Relaxed surfaces of Sc2MoO6 (P321)

Miller indices refer to the conventional cell with roughly a = 8.7 Å, c = 4.8 Å. A slab's termination, or an adsorbate's site, needn't be the most stable one. Unless it was free, the lattice is the bulk crystal's, which may come from another functional.

A (10-10) slab (6 Mo, 36 O and 12 Sc atoms), relaxed in r2SCAN+rVV10:
54
Lattice="4.7507 0 0 0 8.6946 0 0 0 30.6112" pbc="T T F"
O 3.584 0.207 7.218
O 1.231 7.678 7.927
O 1.679 1.828 8.405
Mo 2.483 0.188 8.477
Sc 0.284 6.695 9.351
O 3.225 7.319 9.6
Sc 2.608 2.906 9.845
O 3.952 4.515 9.821
O 3.509 1.174 9.942
O 1.364 5.422 10.647
O 0.953 8.155 10.627
O 1.047 2.754 11.048
Sc 0.016 0.979 11.531
Mo 0.029 4.343 11.505
Sc 2.417 7.039 11.493
O 3.529 2.961 11.982
O 3.801 5.687 12.339
O 3.416 8.505 12.534
O 1.017 4.407 13.152
O 1.24 1.227 13.305
O 1.334 7.215 13.348
Sc 2.323 2.936 13.694
Mo 2.347 8.6 14.137
Sc 0.03 5.872 14.322
O 3.438 1.41 14.68
O 3.414 4.328 14.877
O 3.475 7.357 15.022
O 1.275 3.01 15.589
O 1.337 8.675 15.735
O 1.312 5.757 15.931
Sc 4.721 1.525 16.289
Mo 2.403 4.253 16.475
Sc 2.427 7.283 16.917
O 3.417 2.868 17.264
O 3.511 5.574 17.307
O 3.734 0.06 17.459
O 1.335 4.157 18.077
O 0.95 1.34 18.272
O 1.222 7.308 18.629
Sc 2.334 2.692 19.118
Sc 4.734 5.327 19.08
Mo 4.721 8.69 19.106
O 3.704 7.101 19.563
O 3.387 1.074 19.964
O 3.797 3.807 19.984
O 1.241 5.521 20.669
O 0.798 0.168 20.79
Sc 2.142 7.254 20.766
O 1.526 2.971 21.011
Sc 4.466 2.347 21.26
Mo 2.268 4.535 22.134
O 3.071 6.175 22.206
O 3.52 3.331 22.684
O 1.167 4.554 23.393

A (10-10) slab (9 Mo, 54 O and 18 Sc atoms), relaxed in r2SCAN+rVV10 with the first 33 atoms held:
81
Lattice="4.7507 0 0 0 8.6946 0 0 0 38.1409" pbc="T T F"
O 3.445 1.446 14.693
O 3.457 4.388 14.98
O 3.445 7.415 14.982
O 1.294 0.041 15.631
O 1.306 3.068 15.629
O 1.306 5.794 15.919
Sc 0 1.596 16.307
Mo 2.38 4.347 16.561
Sc 2.375 7.405 16.836
O 3.457 2.958 17.315
O 3.457 5.696 17.386
O 3.687 0.152 17.494
O 1.306 4.18 18.134
O 1.064 1.289 18.151
O 1.064 7.254 18.414
Mo 0 0 19.07
Sc 2.375 2.58 19.07
Sc 0 5.503 19.07
O 3.687 7.254 19.727
O 3.687 1.289 19.99
O 3.445 4.18 20.007
O 1.064 0.152 20.646
O 1.294 2.958 20.825
O 1.294 5.696 20.754
Sc 2.375 7.405 21.305
Mo 2.371 4.347 21.58
Sc 0 1.596 21.834
O 3.445 5.794 22.222
O 3.457 0.041 22.509
O 3.445 3.068 22.512
O 1.294 4.388 23.161
O 1.306 7.415 23.159
O 1.306 1.446 23.448
O 3.593 0.253 7.2
O 1.242 7.723 7.903
O 1.69 1.877 8.378
Mo 2.488 0.237 8.456
Sc 0.291 6.745 9.33
O 3.234 7.37 9.58
Sc 2.614 2.959 9.824
O 3.934 4.582 9.828
O 3.517 1.229 9.921
O 1.349 5.483 10.644
O 0.97 8.216 10.592
O 1.027 2.817 10.989
Sc 0.033 1.039 11.495
Mo 0.025 4.386 11.506
Sc 2.422 7.077 11.466
O 3.526 3.011 11.989
O 3.784 5.727 12.355
O 3.429 8.557 12.491
O 1.021 4.447 13.146
O 1.278 1.335 13.254
O 1.324 7.282 13.301
Sc 2.378 3.034 13.766
Mo 2.345 8.682 14.062
Sc 0.01 5.938 14.302
Sc 4.741 5.938 23.839
Mo 2.406 8.682 24.079
Sc 2.373 3.034 24.375
O 3.427 7.282 24.84
O 3.473 1.335 24.887
O 3.73 4.447 24.995
O 1.322 8.557 25.65
O 0.967 5.727 25.786
O 1.225 3.011 26.152
Sc 4.718 1.039 26.646
Mo 4.725 4.386 26.634
Sc 2.329 7.077 26.675
O 3.724 2.817 27.152
O 3.402 5.483 27.497
O 3.78 8.216 27.549
O 1.234 1.229 28.22
Sc 2.137 2.959 28.316
O 0.817 4.582 28.313
O 1.517 7.37 28.561
Sc 4.46 6.745 28.811
Mo 2.262 0.237 29.685
O 3.06 1.877 29.762
O 3.509 7.723 30.238
O 1.157 0.253 30.941
